Relaxed structures: Fm-3m Mg2Sn(110) on Fm-3m CaF2(110)

2 cells of Mg2Sn(110) on 3 of CaF2(110), with [001] along [1-1-2]; the film is strained by −1.4% and −1.4% in the plane and +0.8% along its normal. The learned potential PET-MAD placed the film on the substrate, for up to three pairs of terminations. DFT then relaxed up to 6 Å on each side of the interface, with the rest of the substrate held and the rest of the film rigid, and the same atoms of each slab alone.

The interface (30 Ca, 60 F, 40 Mg and 20 Sn atoms), relaxed in r2SCAN+rVV10:
150
Lattice="3.8374 5.4269 0 -7.6747 5.4269 0 0 0 56" pbc="T T F"
F 0.003 1.426 6.924
F -3.834 4 6.932
F 0.003 4 6.932
F -3.835 6.853 6.924
F 0.003 6.853 6.924
F -3.834 9.427 6.932
Ca -1.916 2.713 7.112
Ca -5.753 8.14 7.112
Ca -1.916 8.14 7.112
Ca -7.673 5.427 8.783
Ca -3.836 5.427 8.783
Ca 0.001 5.427 8.783
F -5.754 4.078 8.888
F -1.916 4.078 8.888
F 1.921 4.078 8.888
F -5.754 6.775 8.886
F -1.917 6.775 8.886
F 1.921 6.775 8.886
F 0.001 1.355 10.77
Ca -1.918 2.713 10.806
Ca 1.919 2.713 10.806
F -3.836 4.071 10.771
F 0.001 4.071 10.771
F -3.836 6.782 10.77
F 0.001 6.782 10.77
Ca -1.918 8.14 10.806
F -3.836 9.498 10.771
Ca 0 0 12.7
F -1.919 1.357 12.7
F -5.756 4.07 12.7
F -1.919 4.07 12.7
F 1.919 4.07 12.7
Ca -3.837 5.427 12.7
Ca 0 5.427 12.7
F -5.756 6.784 12.7
F -1.919 6.784 12.7
F 0 1.357 14.618
Ca -1.919 2.713 14.618
Ca 1.919 2.713 14.618
F -3.837 4.07 14.618
F 0 4.07 14.618
F -3.837 6.784 14.618
F 0 6.784 14.618
Ca -1.919 8.14 14.618
F -3.837 9.497 14.618
Ca 0 0 16.537
F -1.919 1.357 16.537
F -5.756 4.07 16.537
F -1.919 4.07 16.537
F 1.919 4.07 16.537
Ca -3.837 5.427 16.537
Ca 0 5.427 16.537
F -5.756 6.784 16.537
F -1.919 6.784 16.537
F 0 1.357 18.456
Ca -1.919 2.713 18.456
Ca 1.919 2.713 18.456
F -3.837 4.07 18.456
F 0 4.07 18.456
F -3.837 6.784 18.456
F 0 6.784 18.456
Ca -1.919 8.14 18.456
F -3.837 9.497 18.456
F -1.9 1.361 20.331
F -1.988 4.1 20.347
F -1.864 6.752 20.341
F -1.927 9.497 20.323
F 1.989 4.045 20.439
Ca 0.049 5.402 20.35
Ca -3.886 5.451 20.358
F -5.838 6.8 20.445
Ca 3.83 5.426 20.46
Ca -1.971 2.79 22.194
F -0.05 3.997 22.155
F -3.805 6.853 22.173
Ca -1.873 8.078 22.169
F -3.982 4.124 22.34
F 0.136 6.755 22.297
Ca -5.768 8.121 22.407
F -3.606 9.499 22.441
F -0.247 1.349 22.5
F 1.859 4.524 23.823
F -5.731 6.291 23.878
F -1.973 4.033 24.039
F -1.848 6.825 23.991
Ca -0.183 5.327 24.13
Ca -3.666 5.582 24.178
Ca -3.829 10.775 24.358
F -0.151 1.446 26.076
F -3.943 4.539 26.157
Sn -3.917 8.448 26.921
Mg 0.821 2.887 27.163
Sn -0.085 5.713 27.209
Mg -1.003 8.5 27.195
Mg 2.731 5.699 27.447
Mg -2.941 5.763 27.441
Mg -1.014 4.373 29.643
Mg 0.852 7.074 29.64
Mg -4.862 7.15 29.585
Mg -2.975 9.74 29.572
Sn -0.058 1.657 29.687
Sn -3.938 4.373 29.698
Mg 0.874 3.008 32.062
Mg -2.964 5.721 32.062
Sn -0.078 5.729 32.062
Mg 2.806 5.737 32.064
Sn -3.916 8.443 32.062
Mg -1.031 8.451 32.064
Sn -0.078 1.659 34.464
Sn -3.916 4.373 34.464
Mg -1.031 4.381 34.466
Mg -4.869 7.094 34.466
Mg 0.874 7.078 34.464
Mg -2.964 9.791 34.464
Mg 0.874 3.008 36.866
Mg -2.964 5.721 36.866
Sn -0.078 5.729 36.866
Mg 2.806 5.737 36.868
Sn -3.916 8.443 36.866
Mg -1.031 8.451 36.868
Sn -0.078 1.659 39.269
Sn -3.916 4.373 39.269
Mg -1.031 4.381 39.27
Mg -4.869 7.094 39.27
Mg 0.874 7.078 39.268
Mg -2.964 9.791 39.268
Mg 0.874 3.008 41.67
Mg -2.964 5.721 41.67
Sn -0.078 5.729 41.671
Mg 2.806 5.737 41.672
Sn -3.916 8.443 41.671
Mg -1.031 8.451 41.672
Sn -0.078 1.659 44.073
Sn -3.916 4.373 44.073
Mg -1.031 4.381 44.074
Mg -4.869 7.094 44.074
Mg 0.874 7.078 44.073
Mg -2.964 9.791 44.073
Mg 0.848 2.968 46.519
Mg -2.99 5.681 46.519
Sn -0.079 5.731 46.477
Mg 2.835 5.776 46.517
Sn -3.917 8.444 46.477
Mg -1.002 8.49 46.517
Mg -1.099 4.282 48.73
Mg -4.936 6.995 48.73
Mg 0.951 7.18 48.719
Mg -2.886 9.894 48.719
Sn -0.076 1.658 49.006
Sn -3.914 4.371 49.006

The strained slab of Fm-3m Mg2Sn(110) alone (40 Mg and 20 Sn atoms), relaxed in r2SCAN+rVV10:
60
Lattice="3.8374 5.4269 0 -7.6747 5.4269 0 0 0 35.84" pbc="T T F"
Sn -0.13 5.723 6.961
Sn -3.967 8.436 6.961
Mg 0.906 3.116 7.247
Mg 2.673 5.616 7.245
Mg -2.932 5.83 7.247
Mg -1.164 8.33 7.245
Sn -0.131 1.652 9.477
Sn -3.968 4.365 9.477
Mg -1.057 4.413 9.471
Mg 0.795 7.032 9.471
Mg -4.894 7.126 9.471
Mg -3.042 9.745 9.471
Mg 0.82 3.001 11.912
Mg -3.017 5.715 11.912
Sn -0.132 5.723 11.912
Mg 2.753 5.731 11.914
Sn -3.969 8.436 11.912
Mg -1.085 8.444 11.914
Sn -0.132 1.653 14.315
Sn -3.969 4.366 14.315
Mg -1.085 4.374 14.316
Mg -4.922 7.088 14.316
Mg 0.82 7.071 14.315
Mg -3.017 9.785 14.315
Mg 0.82 3.001 16.717
Mg -3.017 5.715 16.717
Sn -0.132 5.723 16.717
Mg 2.753 5.731 16.718
Sn -3.969 8.436 16.717
Mg -1.085 8.444 16.718
Sn -0.132 1.653 19.119
Sn -3.969 4.366 19.119
Mg -1.085 4.374 19.12
Mg -4.922 7.088 19.12
Mg 0.82 7.071 19.119
Mg -3.017 9.785 19.119
Mg 0.82 3.001 21.521
Mg -3.017 5.715 21.521
Sn -0.132 5.723 21.521
Mg 2.753 5.731 21.522
Sn -3.969 8.436 21.521
Mg -1.085 8.444 21.522
Sn -0.132 1.653 23.923
Sn -3.969 4.366 23.923
Mg -1.085 4.374 23.924
Mg -4.922 7.088 23.924
Mg 0.82 7.071 23.923
Mg -3.017 9.785 23.923
Sn -0.133 5.724 26.327
Sn -3.97 8.438 26.327
Mg 0.794 2.961 26.369
Mg -3.043 5.675 26.369
Mg 2.782 5.77 26.367
Mg -1.055 8.483 26.367
Mg -1.152 4.275 28.58
Mg -4.99 6.988 28.58
Mg 0.898 7.174 28.569
Mg -2.939 9.887 28.569
Sn -0.13 1.651 28.856
Sn -3.967 4.365 28.856
